Relaxed structures from a DFT study of gaseous CaH; name: calcium monohydride

They can include metastable forms and fragments. An ion may have rearranged or come apart. Learned potentials proposed many of the starting structures.

The neutral form of CaH (1 Ca and 1 H atoms, doublet), relaxed in ωB97X-D3(BJ):
2
pbc="F F F"
Ca 0.827 -0.266 -0.495
H -0.827 0.266 0.495

The cation of CaH (1 Ca and 1 H atoms, charge +1, singlet), relaxed in ωB97X-D3(BJ):
2
pbc="F F F"
Ca 0.783 -0.246 -0.464
H -0.783 0.246 0.464

The anion of CaH (1 Ca and 1 H atoms, charge -1, singlet), relaxed in ωB97X-D3(BJ):
2
pbc="F F F"
Ca 0.861 -0.305 -0.524
H -0.861 0.305 0.524
